Relaxed structures from a DFT study of gaseous SOF; name: fluorooxosulfur

They can include metastable forms and fragments. An ion may have rearranged or come apart. Learned potentials proposed many of the starting structures.

The neutral form of SOF (1 F, 1 O and 1 S atoms, doublet), relaxed in ωB97X-D3(BJ):
3
pbc="F F F"
S 0.31 0.433 0.276
O -1.13 0.501 0.12
F 0.819 -0.933 -0.396

The cation of SOF (1 F, 1 O and 1 S atoms, charge +1, singlet), relaxed in ωB97X-D3(BJ):
3
pbc="F F F"
S 0.303 0.376 0.249
O -1.077 0.533 0.136
F 0.774 -0.91 -0.385

The anion of SOF (1 F, 1 O and 1 S atoms, charge -1, singlet), relaxed in ωB97X-D3(BJ):
3
pbc="F F F"
S 0.351 0.466 0.305
O -1.157 0.565 0.142
F 0.806 -1.031 -0.447
